Relaxed surfaces of OTi2Na2As2 (I4/mmm)

Miller indices refer to the conventional cell with roughly a = 4.1 Å, c = 15.3 Å. A slab's termination, or an adsorbate's site, needn't be the most stable one. Unless it was free, the lattice is the bulk crystal's, which may come from another functional.

A (001) slab (16 As, 16 Na, 8 O and 16 Ti atoms), relaxed in r2SCAN:
56
Lattice="8.1304 0 0 -0.0003 8.1304 0 0 0 27.9564" pbc="T T F"
Na 0.001 -0.001 7.472
Na 4.065 0 7.472
Na 0 4.065 7.472
Na 4.066 4.065 7.472
As 2.033 2.032 8.38
As 6.097 2.033 8.35
As 2.032 6.098 8.35
As 6.098 6.098 8.38
O 0 0 10.17
O 4.065 0 10.166
Ti 6.097 0.029 10.175
Ti 4.094 2.033 10.176
Ti 8.101 2.033 10.175
Ti 6.097 4.036 10.176
O 0 4.065 10.166
Ti 2.032 4.094 10.175
O 4.065 4.065 10.17
Ti 0.028 6.098 10.176
Ti 4.036 6.098 10.175
Ti 2.032 8.102 10.176
As 2.032 2.033 11.959
As 6.098 2.033 11.987
As 2.032 6.098 11.987
As 6.097 6.098 11.959
Na 0 0 12.923
Na 4.065 0 12.938
Na 0 4.065 12.938
Na 4.065 4.066 12.923
Na 2.032 2.033 15.018
Na 6.098 2.033 15.033
Na 2.032 6.098 15.033
Na 6.097 6.098 15.018
As 0 0 15.97
As 4.065 0 15.997
As 0 4.065 15.997
As 4.065 4.066 15.97
Ti 2.003 0 17.78
Ti 6.126 0 17.781
Ti 0 2.004 17.781
O 2.032 2.033 17.791
O 6.098 2.033 17.787
Ti 4.065 2.062 17.78
Ti 2.061 4.065 17.781
Ti 6.068 4.066 17.78
Ti -0.001 6.127 17.78
O 2.032 6.098 17.787
Ti 4.065 6.069 17.781
O 6.097 6.098 17.791
As 0 0 19.606
As 4.065 0.001 19.577
As -0.001 4.066 19.577
As 4.065 4.065 19.606
Na 2.032 2.033 20.484
Na 6.097 2.034 20.485
Na 2.031 6.099 20.485
Na 6.097 6.098 20.484

A (101) slab (16 As, 16 Na, 8 O and 16 Ti atoms), relaxed in r2SCAN with the first 22 atoms held:
56
Lattice="8.1304 0 0 2.0328 7.8769 0 0 0 29.8504" pbc="T T F"
Na 4.065 1.607 12.076
Na 8.13 1.621 12.08
As 4.065 4.552 12.863
As 8.13 4.578 12.871
Ti 2.063 6.303 13.33
Ti 6.067 6.304 13.331
As 2.032 0.178 13.799
As 6.098 0.151 13.791
Na 2.032 3.123 14.585
Na 6.098 3.109 14.582
O 2.032 5.779 15.295
Ti 4.065 5.786 15.265
O 6.098 5.779 15.295
Ti 8.13 5.771 15.324
Na 4.065 0.571 16.008
Na 8.13 0.558 16.004
As 4.064 3.529 16.798
As 8.13 3.503 16.79
Ti 2.002 5.255 17.259
Ti 6.128 5.254 17.258
As 4.065 6.979 17.719
As 8.13 7.006 17.726
O 4.084 0.136 7.438
O 8.123 0.139 7.43
Ti 4.039 7.804 7.616
Ti 8.118 7.807 7.62
Na 8.149 2.643 8.241
Na 4.081 2.651 8.248
As 4.098 5.62 8.898
As 8.155 5.628 8.877
Ti 2.027 7.337 9.391
Ti 6.072 7.328 9.373
As 2.067 1.243 9.839
As 6.126 1.243 9.828
Na 2.035 4.212 10.66
Na 6.121 4.208 10.664
Ti 8.135 6.835 11.338
O 2.05 6.841 11.369
Ti 4.072 6.809 11.427
O 6.096 6.844 11.366
Na 2.029 2.076 18.589
Na 6.099 2.089 18.591
O 2.033 4.712 19.229
Ti 4.066 4.744 19.211
O 6.096 4.711 19.23
Ti 8.13 4.745 19.205
Na 6.095 7.45 19.937
Na 2.034 7.466 19.925
As 4.065 2.531 20.906
As 8.125 2.577 20.894
Ti 2.118 4.365 21.14
Ti 6.005 4.357 21.141
As 8.13 5.853 21.629
As 4.062 5.966 21.664
Na 6.122 0.923 22.256
Na 2.004 0.991 22.292

A (112) slab (16 As, 16 Na, 8 O and 16 Ti atoms, net moment 3.9 μB), relaxed in r2SCAN:
56
Lattice="9.9612 0 0 -3.3254 9.3898 0 0 0 25.5766" pbc="T T F"
Na -1.363 8.003 7.469
O -3.239 9.329 7.777
As 2.989 1.575 7.966
As 6.149 6.047 7.966
Na 5.579 3.097 8.083
Ti 0.665 1.24 8.932
Ti 5.689 8.348 8.932
Na -1.21 4.439 9.037
Na 2.047 9.049 9.037
Ti 2.293 3.665 9.052
Ti 3.947 6.004 9.052
As 1.325 6.103 9.081
As 7.863 1.483 9.397
O 0.871 2.904 10.116
O 4.189 7.599 10.116
As 3.969 4.235 10.875
As -2.678 8.932 10.894
Na 3.029 1.389 11.171
Na 6.338 6.071 11.171
Ti -0.401 2.027 11.452
Ti 1.262 4.381 11.476
Ti 2.927 6.737 11.476
Ti 4.592 9.091 11.452
Na -0.336 7.277 11.575
Na 6.274 2.606 11.703
As -1.349 4.482 12.109
As 1.961 9.165 12.109
O 8.319 1.161 12.811
O 1.643 5.879 12.766
As 1.349 2.558 13.468
As 4.675 7.264 13.468
Na 3.687 4.434 13.873
Na -2.99 9.153 14.002
Ti 7.034 0.302 14.1
Ti 8.699 2.658 14.1
Ti 0.401 5.013 14.125
Ti 2.044 7.338 14.125
Na 3.623 0.969 14.405
Na 6.932 5.651 14.405
As 5.992 2.805 14.702
As -0.647 7.497 14.682
O -0.871 4.136 15.461
O 2.446 8.83 15.461
As 2.098 5.557 16.18
As 8.636 0.937 16.496
Ti 6.015 1.035 16.525
Na 1.21 2.601 16.54
Ti 7.668 3.375 16.525
Na 4.588 7.381 16.54
Ti -0.666 5.799 16.645
Ti 0.947 8.081 16.645
Na 4.382 3.943 17.494
As 3.812 0.993 17.611
As 6.972 5.465 17.611
O -0.086 7.101 17.799
Na -1.962 8.426 18.107

A (112) slab (16 As, 16 Na, 8 O and 16 Ti atoms, net moment 0.3 μB), relaxed in r2SCAN:
56
Lattice="9.9612 0 0 -3.3254 9.3898 0 0 0 25.5766" pbc="T T F"
Na -1.317 7.97 7.546
O -3.201 9.302 7.739
As 2.997 1.646 7.956
Na 5.583 3.094 8.006
As 6.084 6.015 7.956
Ti 0.68 1.247 8.868
Ti 5.688 8.333 8.868
Na -1.221 4.406 9.036
Na 2.074 9.07 9.036
Ti 2.273 3.698 9.11
Ti 3.908 6.013 9.11
As 1.303 6.119 9.109
As 7.878 1.472 9.339
O 0.867 2.894 10.136
O 4.198 7.606 10.136
As -2.676 8.931 10.846
As 3.939 4.256 10.937
Na 3.008 1.387 11.163
Na 6.333 6.091 11.163
Ti -0.402 1.989 11.42
Ti 4.627 9.105 11.42
Na 6.269 2.61 11.63
Ti 1.219 4.344 11.557
Ti 2.948 6.791 11.557
Na -0.342 7.281 11.62
As -1.37 4.484 12.091
As 1.952 9.184 12.091
O 8.351 1.138 12.804
O 1.61 5.902 12.772
As 1.37 2.556 13.486
As 4.684 7.245 13.486
Na 3.693 4.43 13.946
Ti 7.013 0.249 14.019
Ti 8.742 2.696 14.019
Na -2.983 9.148 13.956
Ti 0.402 5.051 14.157
Ti 2.008 7.325 14.157
Na 3.629 0.948 14.414
Na 6.953 5.653 14.414
As 6.022 2.784 14.64
As -0.65 7.499 14.73
O -0.867 4.146 15.44
O 2.438 8.823 15.44
As 2.083 5.567 16.238
As 8.658 0.921 16.468
Ti 6.053 1.027 16.466
Na 1.221 2.633 16.54
Ti 7.689 3.341 16.466
Na 4.561 7.359 16.54
Ti -0.68 5.793 16.709
Ti 0.948 8.096 16.709
As 3.877 1.024 17.62
Na 4.378 3.946 17.571
As 6.964 5.393 17.62
O -0.124 7.127 17.837
Na -2.009 8.459 18.031

A (312) slab (40 As, 40 Na, 20 O and 40 Ti atoms, net moment 0.7 μB), relaxed in r2SCAN:
140
Lattice="12.8583 0 0 5.1522 15.4323 0 0 0 27.4956" pbc="T T F"
As 6.915 2.552 7.617
As 9.515 10.304 7.632
Na 16.273 13.498 7.744
O 5.168 15.095 7.663
Na 13.504 5.558 7.79
Na 4.979 0.118 8.201
Na 7.601 7.89 8.184
As 11.733 3.147 8.294
As 14.352 10.874 8.288
Ti 9.288 2.422 8.354
Ti 11.889 10.188 8.371
Ti 4.242 6.709 8.497
Ti 6.645 14.467 8.554
O 5.719 5.567 8.68
O 8.204 13.281 8.77
Na 4.215 3.404 8.926
Na 6.804 11.153 8.972
Ti 12.249 0.778 9.118
As 9.728 0.188 9.215
As 12.37 7.922 9.152
Ti 14.849 8.601 9.291
Ti 7.167 4.362 9.358
Ti 9.712 12.114 9.388
Na 10.546 5.548 9.484
As 4.874 8.82 9.512
Na 13.143 13.264 9.512
As 2.366 1.035 9.625
O 8.909 3.409 9.978
O 11.503 11.159 9.993
As 2.645 5.886 10.119
As 5.33 13.5 10.382
Na 7.272 1.222 10.496
Na 9.882 8.941 10.491
Na 13.724 3.423 10.63
Ti 5.523 6.191 10.658
Na 16.322 11.205 10.687
Ti 8.092 13.889 10.743
Ti 10.537 2.389 10.773
As 8.109 6.547 10.808
Ti 13.104 10.137 10.808
As 10.684 14.258 10.839
O 12.208 1.298 11.146
O 14.792 9.072 11.211
As 5.913 3.719 11.528
As 8.521 11.415 11.574
Na 13.126 6.815 11.745
Ti 0.956 0.209 11.79
Ti 8.574 4.105 11.835
Ti 3.534 7.959 11.781
Na 15.726 14.527 11.763
Ti 11.153 11.832 11.856
Na 4.161 1.312 12.025
Na 6.726 9.042 11.978
As 11.335 4.452 12.173
As 13.924 12.165 12.226
O 5.129 6.893 12.47
O 7.73 14.617 12.549
As 9.165 1.55 12.835
Na 3.462 4.701 12.906
As 11.767 9.271 12.859
Na 6.08 12.398 13.014
Ti 11.968 1.858 13.098
Ti 6.736 5.824 13.171
Na 9.969 6.883 13.24
Ti 14.549 9.594 13.161
Ti 9.321 13.548 13.246
Na 12.559 14.59 13.262
As 1.695 2.284 13.428
As 4.282 10.003 13.459
O 8.349 4.714 13.731
O 10.946 12.431 13.764
As 15.014 7.142 14.036
As 17.6 14.861 14.067
Na 6.736 2.555 14.234
Ti 9.974 3.597 14.249
Ti 4.746 7.552 14.334
Na 9.326 10.262 14.256
Ti 12.559 11.321 14.325
Ti 7.328 15.287 14.398
Na 13.215 4.748 14.481
As 7.528 7.874 14.637
Na 15.833 12.444 14.59
As 4.978 0.163 14.661
O 11.565 2.528 14.947
O 14.166 10.252 15.026
As 5.371 4.98 15.269
As 7.961 12.693 15.323
Na 9.982 0.401 15.47
Na 12.569 8.103 15.517
Ti 8.142 5.313 15.64
Ti 13.187 1.504 15.706
Na 3.569 2.619 15.733
Ti 15.762 9.187 15.714
Ti 10.721 13.04 15.661
Na 6.17 10.33 15.751
As 10.774 5.73 15.921
As 13.382 13.426 15.967
O 1.935 0.415 16.35
O 4.503 8.073 16.284
As 8.611 2.887 16.656
Ti 6.192 7.008 16.688
As 11.186 10.598 16.688
Ti 8.759 14.756 16.723
Ti 11.203 3.256 16.753
Na 2.973 5.94 16.808
Ti 13.772 10.954 16.838
Na 5.571 13.723 16.866
Na 6.871 0.491 17
Na 9.413 8.204 17.004
As 13.965 3.645 17.114
As 3.792 11.259 17.376
O 7.792 5.986 17.503
O 10.386 13.736 17.518
As 11.777 0.678 17.87
Na 6.152 3.881 17.984
As 14.422 8.325 17.984
Na 8.749 11.597 18.012
Ti 9.583 5.031 18.107
Ti 12.128 12.783 18.138
Ti 4.446 8.544 18.205
As 4.415 1.524 18.28
As 6.925 9.223 18.344
Ti 1.894 0.935 18.378
Na 12.491 5.992 18.524
Na 15.08 13.741 18.569
O 11.091 3.864 18.726
O 13.576 11.578 18.816
Ti 12.65 2.678 18.941
Ti 15.053 10.436 18.999
Ti 7.406 6.957 19.124
Ti 10.007 14.723 19.142
As 4.943 6.271 19.207
As 7.562 13.998 19.202
Na 9.164 1.595 19.295
Na 11.694 9.255 19.312
Na 5.791 11.587 19.706
O 1.269 2.05 19.832
Na 3.022 3.647 19.751
As 9.78 6.841 19.863
As 12.38 14.594 19.879

A (316) slab (40 As, 40 Na, 20 O and 40 Ti atoms, net moment 0.8 μB), relaxed in r2SCAN:
140
Lattice="11.5013 0 0 5.7415 19.0718 0 0 0 26.2868" pbc="T T F"
Na 11.877 5.061 7.51
Na 9.01 14.609 7.537
As 3.329 0.693 7.726
As 11.928 10.231 7.722
O 16.967 18.996 7.719
As 3.224 5.534 7.908
As 11.858 15.067 7.946
Na 5.949 1.577 8.441
Ti 2.978 3.09 8.363
Ti 7.692 7.753 8.397
Ti 11.629 12.626 8.387
Na 14.581 11.103 8.471
Ti 16.396 17.412 8.459
Na 9.878 1.628 8.618
O 6.413 6.414 8.657
Na 6.881 11.347 8.677
O 15.08 15.986 8.732
As 9.904 6.842 8.815
As 6.984 16.278 8.916
Ti 1.181 0.179 8.964
Ti 9.927 9.685 9.124
Ti 5.328 4.855 9.228
Na 12.738 7.761 9.313
Ti 13.99 14.421 9.25
Na 9.788 17.335 9.328
As 9.493 12.222 9.521
As 0.879 2.725 9.551
O 4.31 3.11 9.749
Na 4.643 7.831 9.69
Na 13.264 17.351 9.718
O 12.962 12.633 9.76
As 7.626 3.502 9.91
As 4.744 13.044 9.945
Ti 7.554 6.067 10.344
Ti 16.166 15.606 10.429
Ti 3.314 1.422 10.471
As 7.439 9.031 10.45
Ti 11.981 10.966 10.514
As 16.001 18.423 10.673
Na 10.402 4.475 10.752
Na 7.53 14.002 10.818
O 7.843 18.923 10.811
O 10.784 9.377 10.875
Na 2.483 4.782 10.989
Na 11.101 14.314 11.011
As 5.538 0.228 11.103
As 14.171 9.742 11.144
Ti 5.445 3.029 11.411
Ti 9.713 7.713 11.356
Ti 14.083 12.562 11.434
Ti 6.8 17.253 11.384
As 5.289 5.687 11.701
As 13.902 15.191 11.739
Na 8.262 1.212 11.828
Na 5.386 10.742 11.857
O 8.643 6.088 12.005
Na 11.847 1.415 12.134
O 5.792 15.58 12.066
Na 8.985 10.972 12.178
As 11.975 6.529 12.306
As 9.087 16.073 12.297
Ti 8.896 18.688 12.539
Ti 7.587 4.447 12.644
Ti 11.8 9.131 12.606
Ti 4.73 13.967 12.708
As 3.111 2.437 12.849
As 11.75 11.951 12.883
Na 11.862 17.03 12.967
O 6.457 2.834 13.132
Na 3.228 7.454 13.051
Na 6.824 7.722 13.236
O 15.097 12.341 13.155
Na 15.433 17.217 13.319
As 9.804 3.224 13.404
As 6.941 12.738 13.438
Ti 5.323 1.208 13.579
Ti 13.966 10.728 13.643
Ti 9.754 6.044 13.681
Ti 6.898 15.559 13.748
As 9.578 8.646 13.981
As 6.707 18.173 13.989
Na 12.569 4.204 14.109
Na 9.706 13.76 14.153
O 10.002 18.667 14.221
O 12.911 9.087 14.282
Na 4.666 4.433 14.43
Na 13.292 13.963 14.459
As 13.393 19.056 14.547
As 4.763 9.488 14.586
Ti 7.471 2.613 14.853
Ti 11.841 7.462 14.931
Ti 4.607 12.146 14.876
Ti 8.994 16.994 14.903
As 7.383 5.433 15.143
As 4.514 14.947 15.184
Na 10.453 0.861 15.276
Na 7.569 10.393 15.298
O 10.769 5.798 15.412
Na 2.522 1.173 15.468
Na 11.151 10.7 15.534
O 7.951 15.324 15.476
As 11.294 15.824 15.614
Ti 9.573 4.209 15.773
As 2.613 6.144 15.837
Ti 6.738 13.753 15.816
Ti 13.999 9.108 15.943
Ti 11.129 18.641 15.857
As 5.308 2.131 16.342
As 13.928 11.673 16.377
O 8.591 2.542 16.527
O 5.742 12.065 16.538
Na 5.409 7.345 16.597
Na 14.031 16.896 16.568
As 9.173 12.45 16.736
As 12.06 2.953 16.765
Ti 7.563 0.754 17.037
Na 8.816 7.414 16.974
Na 6.006 16.912 16.959
Ti 4.724 10.32 17.059
Ti 11.627 5.49 17.162
Ti 8.871 14.996 17.323
As 8.81 17.969 17.371
As 11.65 8.333 17.472
Na 3.172 3.828 17.61
O 3.639 8.761 17.63
O 12.215 18.261 17.555
Na 11.675 13.547 17.669
Na 6.972 4.072 17.816
Na 4.103 13.598 17.846
Ti 10.899 16.834 17.828
Ti 9.924 2.549 17.899
Ti 2.361 7.422 17.89
Ti 7.074 12.086 17.924
As 9.696 0.108 18.341
As 6.829 9.642 18.378
As 9.625 4.945 18.565
As 6.723 14.482 18.561
O 10.328 15.251 18.568
Na 1.042 0.566 18.75
Na 9.677 10.114 18.777

A (110) slab (16 As, 16 Na, 8 O and 16 Ti atoms), relaxed in r2SCAN with the first 24 atoms held:
56
Lattice="8.1349 0 0 -4.0633 10.7565 0 0 0 26.3179" pbc="T T F"
As 1.67 0.63 11.7
Na 4.534 1.713 11.7
O -1.016 2.689 11.7
Na 1.569 3.666 11.7
As 4.433 4.748 11.7
As -0.361 6.009 11.7
Na 2.503 7.091 11.7
O -3.047 8.067 11.7
Na -0.463 9.044 11.7
As 2.401 10.126 11.7
Ti -0.515 1.365 13.159
Ti -1.517 4.013 13.159
Ti -2.547 6.743 13.159
Ti -3.548 9.391 13.159
O 0 0 14.575
Na 2.572 0.971 14.575
As 5.423 2.048 14.575
As 0.68 3.33 14.575
Na 3.531 4.407 14.575
O -2.032 5.378 14.575
Na 0.54 6.349 14.575
As 3.392 7.427 14.575
As -1.352 8.708 14.575
Na 1.5 9.785 14.575
Ti -0.588 1.558 7.888
Ti -2.62 6.936 7.888
O -0.016 0.042 8.822
Na 2.564 0.849 8.81
Na 3.619 4.32 8.809
O -2.047 5.421 8.822
Na 0.532 6.227 8.81
Na 1.587 9.698 8.809
As 5.373 1.945 8.852
As 0.786 3.287 8.851
As 3.341 7.324 8.852
As -1.245 8.665 8.851
Ti -1.508 3.991 10.14
Ti -3.539 9.369 10.14
Ti -0.48 1.271 10.424
Ti -2.512 6.65 10.424
Ti -1.504 3.98 15.855
Ti -3.535 9.359 15.855
Ti -0.5 1.323 16.149
Ti -2.531 6.701 16.149
As 1.792 0.63 17.422
As 4.342 4.666 17.421
As -0.24 6.008 17.422
As 2.311 10.044 17.421
Na 4.615 1.657 17.464
O -1.036 2.743 17.45
Na 1.545 3.57 17.465
Na 2.584 7.035 17.464
O -3.068 8.121 17.45
Na -0.487 8.948 17.465
Ti 6.521 4.269 18.376
Ti 4.49 9.647 18.376

A (312) slab (40 As, 40 Na, 20 O and 40 Ti atoms), relaxed in r2SCAN with the first 52 atoms held:
140
Lattice="12.8583 0 0 5.1522 15.4323 0 0 0 27.1979" pbc="T T F"
As 8.572 2.855 11.515
As 11.148 10.572 11.515
Na 2.868 5.964 11.673
Na 5.444 13.68 11.673
Ti 11.228 3.23 11.837
Ti 13.804 10.946 11.837
Ti 6.106 7.082 11.875
Ti 8.682 14.798 11.875
Na 6.768 0.452 12.022
Na 9.344 8.168 12.022
As 13.915 3.549 12.183
As 16.491 11.266 12.183
O 7.717 6 12.48
O 10.293 13.716 12.48
As 11.801 0.734 12.778
As 14.377 8.45 12.778
Na 6.089 3.832 12.938
Na 8.666 11.548 12.938
Ti 1.63 1.053 13.123
Ti 9.328 4.918 13.086
Ti 4.206 8.77 13.123
Ti 11.904 12.634 13.086
Na 12.565 6.036 13.288
Na 15.141 13.752 13.288
As 4.286 1.428 13.446
As 6.862 9.144 13.446
O 10.93 3.856 13.748
O 13.506 11.573 13.748
As 4.716 6.284 14.05
As 7.292 14.001 14.05
Na 9.295 1.677 14.208
Na 11.871 9.393 14.208
Ti 12.532 2.795 14.41
Ti 7.372 6.659 14.372
Ti 15.108 10.511 14.41
Ti 9.948 14.375 14.372
Na 2.912 3.881 14.557
Na 5.488 11.597 14.557
As 10.059 6.978 14.718
As 12.635 14.695 14.718
O 1.285 1.713 15.015
O 3.861 9.429 15.015
As 7.945 4.163 15.313
As 10.521 11.879 15.313
Na 15.092 7.261 15.473
Na 17.668 14.977 15.473
Ti 2.896 0.631 15.621
Ti 5.472 8.347 15.621
Ti 10.632 4.482 15.658
Ti 13.208 12.199 15.658
Na 6.133 1.748 15.823
Na 8.709 9.465 15.823
As 9.524 1.749 7.61
O 5.201 6.569 7.624
As 12.1 9.465 7.61
O 7.778 14.285 7.624
Na 3.452 4.947 7.714
Na 6.028 12.664 7.713
Na 10.138 6.999 8.185
Na 12.714 14.715 8.185
Ti 11.913 1.625 8.324
As 1.528 2.319 8.275
Ti 14.489 9.341 8.324
As 4.104 10.035 8.275
Ti 6.676 5.915 8.495
Ti 9.252 13.631 8.495
O 8.253 4.743 8.707
O 10.829 12.459 8.707
Na 6.831 2.573 8.946
Na 9.407 10.29 8.946
As 14.916 7.084 9.145
Ti 4.598 7.665 9.11
As 17.492 14.8 9.145
Ti 7.175 15.381 9.11
Ti 9.752 3.566 9.349
Ti 12.328 11.282 9.349
Na 13.18 4.699 9.477
Na 15.756 12.415 9.477
As 4.948 0.181 9.628
As 7.525 7.897 9.628
O 11.539 2.596 9.947
O 14.115 10.312 9.947
As 5.351 4.946 10.321
As 7.927 12.662 10.32
Na 9.896 0.375 10.451
Na 12.472 8.091 10.451
Na 3.477 2.581 10.638
Na 6.053 10.298 10.638
Ti 13.16 1.537 10.71
Ti 8.091 5.335 10.669
Ti 15.736 9.253 10.71
Ti 10.667 13.051 10.669
As 10.711 5.698 10.838
As 13.287 13.414 10.838
O 1.953 0.445 11.148
O 4.529 8.161 11.148
As 13.337 4.865 15.986
As 15.913 12.582 15.986
O 7.048 7.247 16.302
O 9.624 14.963 16.302
As 11.155 2.019 16.673
As 13.731 9.735 16.673
Na 5.498 5.105 16.793
Ti 8.722 6.187 16.8
Na 8.075 12.821 16.793
Ti 11.298 13.903 16.8
Ti 0.9 2.378 16.86
Ti 3.476 10.095 16.86
Na 11.963 7.357 17.036
Na 14.539 15.073 17.036
As 3.737 2.706 17.377
As 6.313 10.422 17.377
O 10.318 5.133 17.556
O 12.895 12.85 17.556
Na 8.71 3.027 18.014
As 4.109 7.489 17.965
Na 11.286 10.743 18.014
As 6.686 15.205 17.965
Ti 12.078 4.202 18.149
Ti 14.654 11.918 18.149
Ti 6.956 7.708 18.221
Ti 9.532 15.424 18.221
As 6.879 0.671 18.392
As 9.455 8.388 18.392
Na 2.178 5.177 18.57
Na 4.754 12.893 18.57
O 13.524 2.993 18.838
O 16.1 10.709 18.838
Ti 2.159 1.868 19.017
Ti 4.735 9.584 19.017
As 7.472 5.444 19.246
Ti 9.948 6.124 19.182
As 10.048 13.16 19.246
Ti 12.524 13.84 19.182
Na 11.684 0.743 19.313
Na 14.26 8.459 19.312
Na 5.711 3.022 19.718
Na 8.287 10.738 19.718
As 12.33 6.025 19.887
As 14.906 13.742 19.887

A (314) slab (40 As, 40 Na, 20 O and 40 Ti atoms), relaxed in r2SCAN with the first 50 atoms held:
140
Lattice="14.0847 0 0 -7.0345 14.6628 0 0 0 26.7648" pbc="T T F"
As 0.964 5.897 11.138
Ti 10.284 6.908 11.128
As 4.49 13.229 11.138
Ti -0.275 14.239 11.128
Na 10.252 3.497 11.372
Na -0.307 10.829 11.372
O 5.279 0.843 11.71
O 8.805 8.174 11.71
Na 3.832 5.519 12.047
Na 7.357 12.851 12.047
As 8.606 1.125 12.347
Ti 3.8 2.109 12.291
As -0.965 3.119 12.282
Ti -1.488 5.797 12.328
As -1.954 8.457 12.347
Ti 7.325 9.44 12.291
As 2.56 10.451 12.282
Ti 2.037 13.128 12.328
Na 7.312 6.024 12.594
Na -3.248 13.355 12.594
O 2.346 3.38 12.928
O 5.871 10.711 12.928
Na 11.466 0.736 13.261
Na 0.906 8.068 13.261
Ti 6.181 0.964 13.527
As 10.172 5.635 13.508
Ti 9.706 8.295 13.527
As -0.388 12.966 13.508
As 5.658 3.641 13.573
Ti 0.893 4.652 13.564
As -4.902 10.972 13.573
Ti 4.418 11.983 13.564
Na 0.861 1.241 13.808
Na 4.386 8.572 13.808
O -0.587 5.918 14.145
O 2.938 13.249 14.145
Na 8.525 3.263 14.483
Na -2.035 10.594 14.483
As 3.728 0.863 14.718
Ti -2.067 7.184 14.727
As 7.253 8.194 14.718
Ti 1.458 14.515 14.727
Ti 3.205 3.54 14.764
As 2.739 6.2 14.783
Ti 6.73 10.871 14.764
As 6.264 13.532 14.783
Na 12.005 3.767 15.03
Na 1.445 11.099 15.03
O 7.039 1.124 15.363
O -3.52 8.455 15.363
As 0.218 0.628 7.248
As 3.743 7.96 7.248
As -0.859 5.354 7.417
As 2.666 12.685 7.417
Na 8.6 2.995 7.577
Na -1.96 10.326 7.577
Ti -0.605 2.874 7.789
Ti 8.541 6.803 7.843
Ti 2.92 10.205 7.789
Ti -2.018 14.134 7.843
O 3.457 0.457 8.123
Na 2.018 5.543 8.054
O 6.982 7.789 8.123
Na 5.543 12.875 8.054
As 6.9 0.772 8.643
As -3.66 8.104 8.643
Ti 11.095 5.338 8.654
Na 5.454 5.81 8.716
Ti 0.535 12.669 8.654
Na -5.106 13.141 8.716
Ti 2.005 1.636 8.775
As 11.25 2.759 8.794
Ti 5.53 8.967 8.775
As 0.691 10.09 8.794
O 0.569 3.04 9.308
O 4.094 10.372 9.308
Na 9.751 0.353 9.511
Na -0.809 7.684 9.511
As 8.43 5.236 9.707
As -2.129 12.568 9.707
As 3.852 3.367 9.811
As 7.377 10.698 9.811
Ti 4.365 0.785 9.946
Ti 7.89 8.117 9.946
Ti -0.799 4.373 10.051
Ti 2.726 11.705 10.051
Na 13.167 0.883 10.224
Na 2.608 8.215 10.224
O -2.325 5.645 10.49
O 1.2 12.977 10.49
Na 6.732 2.982 10.773
Na -3.827 10.313 10.773
As 1.957 0.511 11.098
Ti 1.497 3.224 11.101
As 5.482 7.843 11.098
Ti 5.022 10.556 11.101
Na 5.601 5.855 15.642
Na -4.959 13.186 15.642
Ti 5.519 2.381 15.838
Ti 9.044 9.712 15.838
As 10.414 1.426 15.903
Ti 0.337 6 15.891
As -0.145 8.757 15.903
Ti 3.862 13.331 15.891
As 0.795 3.38 16.047
As 4.32 10.711 16.047
Na 9.087 6.409 16.251
Na -1.472 13.741 16.251
O 4.074 3.696 16.585
O 7.599 11.027 16.585
Na 13.279 0.883 17.01
Na 2.72 8.215 17.01
As 7.435 4.057 17.102
Ti 2.661 5.122 17.131
As -3.125 11.388 17.102
Ti 6.186 12.454 17.131
As -2.198 5.893 17.211
As 1.327 13.224 17.211
Ti 7.719 1.45 17.376
Na 2.632 1.531 17.449
Ti -2.84 8.781 17.376
Na 6.157 8.862 17.449
O 1.094 6.274 17.793
O 4.619 13.606 17.793
Ti 10.075 0.14 17.952
Ti -0.484 7.471 17.952
Na 10.046 3.479 18.147
Ti 5.22 3.784 18.118
Na -0.514 10.81 18.147
Ti 8.745 11.116 18.118
As 5.37 1.277 18.439
As 8.895 8.608 18.439
Na -0.044 4.369 18.635
Na 3.481 11.7 18.635
O 9.075 1.429 18.777
As 4.384 6.067 18.76
O -1.484 8.76 18.777
As -6.175 13.399 18.76
Na 7.277 6.271 19.251
Na -3.282 13.602 19.251
